Relaxed structures from a DFT study of 3-hexyne adsorbed on bare Cu2O(111)

They can include metastable forms and reference structures, such as a clean host or a free molecule. Learned potentials proposed many of the starting structures, and made any amorphous part.

A slab (6 C, 64 Cu, 10 H and 32 O atoms), relaxed in r2SCAN+rVV10 with the first 48 atoms held:
112
Lattice="11.9648 0 0 -5.9824 10.3618 0 0 0 33" pbc="T T F"
O 3.5 1.739 5
O 9.482 1.739 5
O 0.509 6.92 5
O 6.491 6.92 5
Cu -1.04 2.603 5.627
Cu 4.942 2.603 5.627
Cu -4.031 7.784 5.627
Cu 1.951 7.784 5.627
Cu 3.378 0.077 5.687
Cu 9.361 0.077 5.687
Cu 2.124 2.662 5.716
Cu 8.107 2.662 5.716
Cu 0.387 5.258 5.687
Cu 6.369 5.258 5.687
Cu -0.867 7.843 5.716
Cu 5.116 7.843 5.716
O 0.505 3.472 6.111
O 6.487 3.472 6.111
O -2.486 8.653 6.111
O 3.496 8.653 6.111
Cu -2.011 4.684 6.224
Cu 3.971 4.684 6.224
Cu -5.002 9.865 6.224
Cu 0.98 9.865 6.224
O -0.15 0.395 7.472
O 5.833 0.395 7.472
O -3.141 5.576 7.472
O 2.841 5.576 7.472
Cu 0.05 3.676 7.914
Cu 6.032 3.676 7.914
Cu -2.941 8.857 7.914
Cu 3.041 8.857 7.914
Cu 1.334 1.229 8.211
Cu 4.325 1.218 8.158
Cu 7.316 1.229 8.211
Cu 10.307 1.218 8.158
Cu -1.658 6.41 8.211
Cu 1.334 6.399 8.158
Cu 4.325 6.41 8.211
Cu 7.316 6.399 8.158
Cu 2.772 3.872 8.253
Cu 8.754 3.872 8.253
Cu -0.219 9.053 8.253
Cu 5.763 9.053 8.253
O 2.842 2.11 8.836
O 8.824 2.11 8.836
O -0.149 7.291 8.836
O 5.833 7.291 8.836
O -0.318 3.846 9.723
O 5.797 3.764 9.744
O 2.744 8.934 9.747
O -3.282 8.975 9.746
Cu 1.25 4.656 10.286
Cu -1.802 4.78 10.328
Cu 1.243 9.881 10.283
Cu -0.3 2.123 10.382
Cu 4.273 4.574 10.426
Cu 7.231 4.741 10.399
Cu 2.76 7.193 10.386
Cu -3.219 7.261 10.439
Cu 4.259 9.808 10.355
Cu -4.744 9.919 10.379
Cu -1.796 9.855 10.414
Cu 5.781 2.049 10.453
Cu 5.592 7.024 10.64
Cu 8.774 1.743 10.666
Cu 2.828 2.138 10.665
Cu -0.331 7.023 10.663
O 11.675 0.4 11.029
O 2.757 5.452 11.023
O 5.711 0.308 11.064
O 8.696 5.58 11.178
Cu 8.885 4.049 12.303
O 8.775 1.092 12.443
O -0.582 6.503 12.45
O 5.325 6.678 12.426
Cu 0.029 9.332 12.36
O 2.801 2.159 12.504
Cu 2.722 0.296 12.566
Cu 1.965 5.003 12.701
Cu 0.22 0.069 12.798
Cu 4.498 2.771 12.83
Cu 5.801 4.952 12.816
Cu -1.843 7.771 12.843
Cu 7.408 2.252 12.882
Cu 10.176 2.154 13.034
Cu -0.513 4.749 13.018
Cu 3.696 7.309 13.041
Cu 2.441 9.734 13.023
Cu 1.137 2.696 13.068
Cu 0.913 7.296 13.161
O -3.174 8.93 13.346
Cu 6.205 8 13.352
O 6.1 3.304 13.491
O -0.469 3.12 13.79
O 2.319 8.137 13.871
H -3.003 6.229 14.28
C -4.056 8.799 14.399
C -5.22 9.564 14.4
H 7.435 6.075 15.148
C -3.508 6.458 15.228
H 4.878 9.874 15.409
C -3.506 7.961 15.523
H -2.481 8.3 15.711
C 5.936 9.765 15.669
H 0.319 1.538 15.776
H -2.992 5.903 16.012
H 5.99 8.896 16.336
C 0.423 0.655 16.411
H -4.077 8.15 16.433
H 1.475 0.566 16.693
H -0.162 0.816 17.319

A slab (6 C, 64 Cu, 10 H and 32 O atoms), relaxed in r2SCAN+rVV10 with the first 48 atoms held:
112
Lattice="11.9648 0 0 -5.9824 10.3618 0 0 0 33" pbc="T T F"
O 3.5 1.739 5
O 9.482 1.739 5
O 0.509 6.92 5
O 6.491 6.92 5
Cu -1.04 2.603 5.627
Cu 4.942 2.603 5.627
Cu -4.031 7.784 5.627
Cu 1.951 7.784 5.627
Cu 3.378 0.077 5.687
Cu 9.361 0.077 5.687
Cu 2.124 2.662 5.716
Cu 8.107 2.662 5.716
Cu 0.387 5.258 5.687
Cu 6.369 5.258 5.687
Cu -0.867 7.843 5.716
Cu 5.116 7.843 5.716
O 0.505 3.472 6.111
O 6.487 3.472 6.111
O -2.486 8.653 6.111
O 3.496 8.653 6.111
Cu -2.011 4.684 6.224
Cu 3.971 4.684 6.224
Cu -5.002 9.865 6.224
Cu 0.98 9.865 6.224
O -0.15 0.395 7.472
O 5.833 0.395 7.472
O -3.141 5.576 7.472
O 2.841 5.576 7.472
Cu 0.05 3.676 7.914
Cu 6.032 3.676 7.914
Cu -2.941 8.857 7.914
Cu 3.041 8.857 7.914
Cu 1.334 1.229 8.211
Cu 4.325 1.218 8.158
Cu 7.316 1.229 8.211
Cu 10.307 1.218 8.158
Cu -1.658 6.41 8.211
Cu 1.334 6.399 8.158
Cu 4.325 6.41 8.211
Cu 7.316 6.399 8.158
Cu 2.772 3.872 8.253
Cu 8.754 3.872 8.253
Cu -0.219 9.053 8.253
Cu 5.763 9.053 8.253
O 2.842 2.11 8.836
O 8.824 2.11 8.836
O -0.149 7.291 8.836
O 5.833 7.291 8.836
O 5.724 3.748 9.744
O -3.295 8.946 9.728
O 2.798 9.003 9.744
O -0.174 3.806 9.762
Cu 7.246 4.687 10.259
Cu 1.251 9.842 10.302
Cu 4.31 9.925 10.313
Cu 5.744 2.01 10.39
Cu -0.216 2.085 10.433
Cu 4.236 4.631 10.396
Cu -1.661 4.691 10.411
Cu 1.305 4.729 10.402
Cu -3.243 7.234 10.445
Cu 2.826 7.282 10.415
Cu -1.762 9.746 10.416
Cu -4.708 9.936 10.396
Cu 8.892 1.828 10.664
Cu 2.945 1.86 10.654
Cu 5.769 6.928 10.662
Cu -0.238 7.317 10.664
O 5.725 0.273 11.04
O 8.762 5.487 11.039
O 2.813 5.571 11.103
O -0.21 0.394 11.151
Cu 8.488 4.123 12.316
Cu 5.617 9.246 12.304
O 9.09 1.287 12.449
O 5.734 6.289 12.436
O 3.114 1.53 12.454
O -0.292 7.335 12.503
Cu -0.219 5.472 12.562
Cu 0.55 10.154 12.707
Cu 10.346 2.566 12.819
Cu -1.979 7.966 12.83
Cu -3.303 10.153 12.83
Cu 2.277 5.261 12.876
Cu 7.091 7.451 12.892
Cu 4.769 2.141 13.013
Cu 6.083 4.551 12.971
Cu 4.324 7.347 13.02
Cu 3.029 9.901 13.026
Cu 7.591 2.093 13.126
Cu 1.375 7.856 13.081
O -0.288 3.73 13.309
Cu 2.272 2.843 13.429
O -3.571 8.502 13.51
O 6.18 2.944 13.807
O 2.983 8.273 13.797
H -0.406 1.018 14.245
C 0.534 3.618 14.413
C 1.685 4.401 14.478
H 3.926 5.964 15.11
H 1.038 0.924 15.25
C 0.003 1.273 15.233
H 4.444 4.269 15.184
C -0.074 2.778 15.507
H -1.122 3.084 15.608
C 3.846 5.035 15.686
C 2.391 4.606 15.809
H 11.399 0.709 15.974
H 2.343 3.708 16.434
H 1.839 5.386 16.35
H 0.414 2.998 16.456
H 4.288 5.216 16.668

A slab (6 C, 64 Cu, 10 H and 32 O atoms), relaxed in r2SCAN+rVV10 with the first 48 atoms held:
112
Lattice="11.9648 0 0 -5.9824 10.3618 0 0 0 33" pbc="T T F"
O 3.5 1.739 5
O 9.482 1.739 5
O 0.509 6.92 5
O 6.491 6.92 5
Cu -1.04 2.603 5.627
Cu 4.942 2.603 5.627
Cu -4.031 7.784 5.627
Cu 1.951 7.784 5.627
Cu 3.378 0.077 5.687
Cu 9.361 0.077 5.687
Cu 2.124 2.662 5.716
Cu 8.107 2.662 5.716
Cu 0.387 5.258 5.687
Cu 6.369 5.258 5.687
Cu -0.867 7.843 5.716
Cu 5.116 7.843 5.716
O 0.505 3.472 6.111
O 6.487 3.472 6.111
O -2.486 8.653 6.111
O 3.496 8.653 6.111
Cu -2.011 4.684 6.224
Cu 3.971 4.684 6.224
Cu -5.002 9.865 6.224
Cu 0.98 9.865 6.224
O -0.15 0.395 7.472
O 5.833 0.395 7.472
O -3.141 5.576 7.472
O 2.841 5.576 7.472
Cu 0.05 3.676 7.914
Cu 6.032 3.676 7.914
Cu -2.941 8.857 7.914
Cu 3.041 8.857 7.914
Cu 1.334 1.229 8.211
Cu 4.325 1.218 8.158
Cu 7.316 1.229 8.211
Cu 10.307 1.218 8.158
Cu -1.658 6.41 8.211
Cu 1.334 6.399 8.158
Cu 4.325 6.41 8.211
Cu 7.316 6.399 8.158
Cu 2.772 3.872 8.253
Cu 8.754 3.872 8.253
Cu -0.219 9.053 8.253
Cu 5.763 9.053 8.253
O 2.842 2.11 8.836
O 8.824 2.11 8.836
O -0.149 7.291 8.836
O 5.833 7.291 8.836
O 5.806 3.749 9.749
O -0.278 3.808 9.744
O 2.706 8.939 9.739
O -3.242 9.003 9.752
Cu 4.229 9.897 10.228
Cu 1.292 4.663 10.278
Cu 7.28 4.728 10.322
Cu 5.792 2.033 10.444
Cu -0.28 2.092 10.45
Cu 4.302 4.581 10.413
Cu -1.744 4.738 10.389
Cu 2.772 7.209 10.401
Cu -3.242 7.287 10.435
Cu 1.217 9.786 10.43
Cu -4.719 9.907 10.407
Cu -1.744 9.879 10.408
Cu 8.765 1.775 10.66
Cu 2.708 2.168 10.658
Cu -0.227 7.046 10.653
Cu 5.787 6.99 10.658
O 2.818 5.47 11.031
O 5.752 0.32 11.138
O 11.701 0.35 11.065
O -3.221 5.587 11.126
O 8.759 1.19 12.441
Cu 8.58 4.155 12.37
Cu 5.296 9.399 12.362
O 2.587 2.22 12.492
O 5.818 6.526 12.465
O -0.289 6.721 12.464
Cu 2.591 0.354 12.567
Cu 2.006 4.961 12.675
Cu 5.07 0.052 12.869
Cu 4.321 2.695 12.918
Cu 6.04 4.752 12.918
Cu 7.088 7.776 12.863
Cu 7.321 2.206 12.989
Cu 10.085 2.347 12.985
Cu 0.958 2.819 13.044
Cu -0.439 4.984 13.036
Cu 1.36 7.387 12.991
Cu 4.289 7.37 13.046
Cu 2.878 9.785 12.954
O -3.609 9.005 13.359
Cu -1.121 8.012 13.467
O 5.926 3.112 13.651
O 2.824 8.149 13.718
O -0.61 3.341 13.767
C -2.772 8.889 14.456
C -1.589 9.624 14.471
H -3.769 7.176 15.2
H 6.601 9.108 15.414
H 5.133 1.675 15.603
C -3.42 8.144 15.588
H 0.246 9.797 15.571
C -0.83 9.87 15.76
C -4.606 8.912 16.177
C 4.838 0.9 16.314
H -2.684 7.925 16.362
H 3.768 1.009 16.506
H -1.061 9.114 16.52
H -4.284 9.87 16.586
H 6.889 8.337 16.976
H 5.372 1.074 17.251

A slab (6 C, 64 Cu, 10 H and 32 O atoms), relaxed in r2SCAN+rVV10 with the first 48 atoms held:
112
Lattice="11.9648 0 0 -5.9824 10.3618 0 0 0 33" pbc="T T F"
O 3.5 1.739 5
O 9.482 1.739 5
O 0.509 6.92 5
O 6.491 6.92 5
Cu -1.04 2.603 5.627
Cu 4.942 2.603 5.627
Cu -4.031 7.784 5.627
Cu 1.951 7.784 5.627
Cu 3.378 0.077 5.687
Cu 9.361 0.077 5.687
Cu 2.124 2.662 5.716
Cu 8.107 2.662 5.716
Cu 0.387 5.258 5.687
Cu 6.369 5.258 5.687
Cu -0.867 7.843 5.716
Cu 5.116 7.843 5.716
O 0.505 3.472 6.111
O 6.487 3.472 6.111
O -2.486 8.653 6.111
O 3.496 8.653 6.111
Cu -2.011 4.684 6.224
Cu 3.971 4.684 6.224
Cu -5.002 9.865 6.224
Cu 0.98 9.865 6.224
O -0.15 0.395 7.472
O 5.833 0.395 7.472
O -3.141 5.576 7.472
O 2.841 5.576 7.472
Cu 0.05 3.676 7.914
Cu 6.032 3.676 7.914
Cu -2.941 8.857 7.914
Cu 3.041 8.857 7.914
Cu 1.334 1.229 8.211
Cu 4.325 1.218 8.158
Cu 7.316 1.229 8.211
Cu 10.307 1.218 8.158
Cu -1.658 6.41 8.211
Cu 1.334 6.399 8.158
Cu 4.325 6.41 8.211
Cu 7.316 6.399 8.158
Cu 2.772 3.872 8.253
Cu 8.754 3.872 8.253
Cu -0.219 9.053 8.253
Cu 5.763 9.053 8.253
O 2.842 2.11 8.836
O 8.824 2.11 8.836
O -0.149 7.291 8.836
O 5.833 7.291 8.836
O -0.312 3.608 9.738
O 5.769 3.91 9.745
O -3.232 9.127 9.731
O 2.825 8.933 9.758
Cu -1.713 4.69 10.297
Cu 4.178 4.675 10.318
Cu 1.331 9.915 10.266
Cu -1.708 9.994 10.348
Cu 5.815 2.191 10.433
Cu 1.168 4.485 10.429
Cu 7.28 4.797 10.359
Cu 2.72 7.186 10.382
Cu -3.175 7.402 10.409
Cu -0.276 1.92 10.533
Cu -4.726 9.887 10.545
Cu 4.305 9.73 10.562
Cu 8.739 1.844 10.656
Cu 2.884 2.157 10.665
Cu -0.193 7.004 10.652
Cu 5.947 7.299 10.67
O 5.818 0.438 10.989
O 2.621 5.45 11.028
O -3.162 5.654 10.988
O 11.713 0.248 11.372
Cu 0.112 9.554 12.386
O 8.585 1.486 12.475
O 2.962 2.217 12.505
Cu 8.959 4.476 12.458
O -0.252 6.654 12.475
O 6.095 7.288 12.517
Cu 3.667 5.501 12.608
Cu 3.02 0.37 12.702
Cu 1.227 2.767 12.806
Cu -1.563 7.889 12.82
Cu -4.318 8.245 12.791
Cu 2.568 10.021 12.789
Cu 10.109 2.424 12.929
Cu 7.293 2.738 12.877
Cu 4.511 3.148 12.876
Cu -0.466 4.875 12.878
Cu 1.302 7.535 12.935
Cu 4.371 7.833 12.877
Cu 6.068 5.495 12.952
Cu 0.326 0.226 13.184
O -2.806 9.052 13.367
O -0.368 3.21 13.549
O 2.779 8.371 13.526
O 6.036 3.813 13.585
H 9.565 0.851 15.016
C 11.566 0.203 15.066
C 0.835 0.349 15.094
H 2.609 1.464 15.244
H 3.78 9.506 15.338
H -3.171 10.097 15.433
C 10.187 0.128 15.56
C 2.158 0.572 15.694
C 10.135 0.427 17.06
C 2.048 0.742 17.211
H 10.514 1.428 17.268
H 9.104 0.366 17.411
H 1.414 1.593 17.463
H 3.038 0.911 17.636
H 4.752 10.07 17.62
H -4.358 10.211 17.671

A slab (64 Cu and 32 O atoms), relaxed in r2SCAN+rVV10 with the first 48 atoms held:
96
Lattice="11.9648 0 0 -5.9824 10.3618 0 0 0 26" pbc="T T F"
O 3.5 1.739 5
O 9.482 1.739 5
O 0.509 6.92 5
O 6.491 6.92 5
Cu -1.04 2.603 5.627
Cu 4.942 2.603 5.627
Cu -4.031 7.784 5.627
Cu 1.951 7.784 5.627
Cu 3.378 0.077 5.687
Cu 9.361 0.077 5.687
Cu 2.124 2.662 5.716
Cu 8.107 2.662 5.716
Cu 0.387 5.258 5.687
Cu 6.369 5.258 5.687
Cu -0.867 7.843 5.716
Cu 5.116 7.843 5.716
O 0.505 3.472 6.111
O 6.487 3.472 6.111
O -2.486 8.653 6.111
O 3.496 8.653 6.111
Cu -2.011 4.684 6.224
Cu 3.971 4.684 6.224
Cu -5.002 9.865 6.224
Cu 0.98 9.865 6.224
O -0.15 0.395 7.472
O 5.833 0.395 7.472
O -3.141 5.576 7.472
O 2.841 5.576 7.472
Cu 0.05 3.676 7.914
Cu 6.032 3.676 7.914
Cu -2.941 8.857 7.914
Cu 3.041 8.857 7.914
Cu 1.334 1.229 8.211
Cu 4.325 1.218 8.158
Cu 7.316 1.229 8.211
Cu 10.307 1.218 8.158
Cu -1.658 6.41 8.211
Cu 1.334 6.399 8.158
Cu 4.325 6.41 8.211
Cu 7.316 6.399 8.158
Cu 2.772 3.872 8.253
Cu 8.754 3.872 8.253
Cu -0.219 9.053 8.253
Cu 5.763 9.053 8.253
O 2.842 2.11 8.836
O 8.824 2.11 8.836
O -0.149 7.291 8.836
O 5.833 7.291 8.836
O -0.262 3.755 9.738
O 5.72 3.756 9.737
O -3.229 8.938 9.74
O 2.749 8.943 9.739
Cu 1.254 4.695 10.278
Cu 7.239 4.697 10.271
Cu -4.725 9.894 10.29
Cu 1.253 9.897 10.292
Cu -0.246 2.028 10.426
Cu 5.738 2.03 10.426
Cu -1.743 4.639 10.399
Cu 4.239 4.644 10.392
Cu -3.206 7.21 10.428
Cu 2.775 7.215 10.427
Cu -1.728 9.807 10.391
Cu 4.252 9.812 10.386
Cu 2.718 1.815 10.662
Cu 8.704 1.817 10.662
Cu -0.142 7.003 10.665
Cu 5.833 6.996 10.666
O 5.726 0.309 11.105
O 11.71 0.305 11.1
O 2.757 5.491 11.094
O 8.739 5.487 11.099
Cu 2.45 4.1 12.358
Cu 8.4 4.1 12.362
Cu 0.091 9.293 12.375
Cu 6.057 9.271 12.356
O 2.614 1.309 12.462
O 8.607 1.317 12.464
O -0.092 6.504 12.467
O 5.875 6.478 12.465
Cu 1.099 2.228 12.94
Cu 7.081 2.213 12.948
Cu 4.109 2.298 12.893
Cu 10.098 2.32 12.883
Cu -0.115 4.703 12.87
Cu 5.847 4.679 12.876
Cu 7.396 7.392 12.94
Cu -1.592 7.494 12.877
Cu 4.389 7.481 12.887
Cu -3.345 9.869 12.866
Cu 2.653 9.88 12.877
Cu 1.428 7.412 12.95
O -3.096 8.22 13.549
O 5.607 3.032 13.567
O -0.369 3.057 13.558
O 2.902 8.233 13.566
